Relaxed surfaces of Ge2Te3 (C2/m)

Miller indices refer to the conventional cell with roughly a = 8.2 Å, b = 13.0 Å, c = 7.0 Å, beta = 90.5°. A slab's termination, or an adsorbate's site, needn't be the most stable one. Unless it was free, the lattice is the bulk crystal's, which may come from another functional.

A (001) slab (8 Ge and 12 Te atoms), relaxed in r2SCAN+rVV10:
20
Lattice="7.5881 0 0 -3.2015 6.8797 0 0 0 25.2395" pbc="T T F"
Te 3.049 4.782 7.143
Te 6.467 2.379 7.576
Te -0.571 6.867 7.576
Ge 4.419 3.371 8.81
Ge 1.192 5.429 8.81
Ge 3.189 1.444 9.655
Ge -0.036 3.5 9.655
Te 4.949 0 10.902
Te -2.088 4.487 10.902
Te 1.34 2.101 11.327
Te 3.282 5.147 13.912
Te 2.874 0.368 14.338
Te -0.878 2.761 14.338
Ge 4.658 3.748 15.585
Ge 1.433 5.804 15.585
Ge 3.43 1.82 16.429
Ge 0.203 3.877 16.429
Te 5.193 0.381 17.664
Te -1.846 4.869 17.664
Te 1.573 2.466 18.097
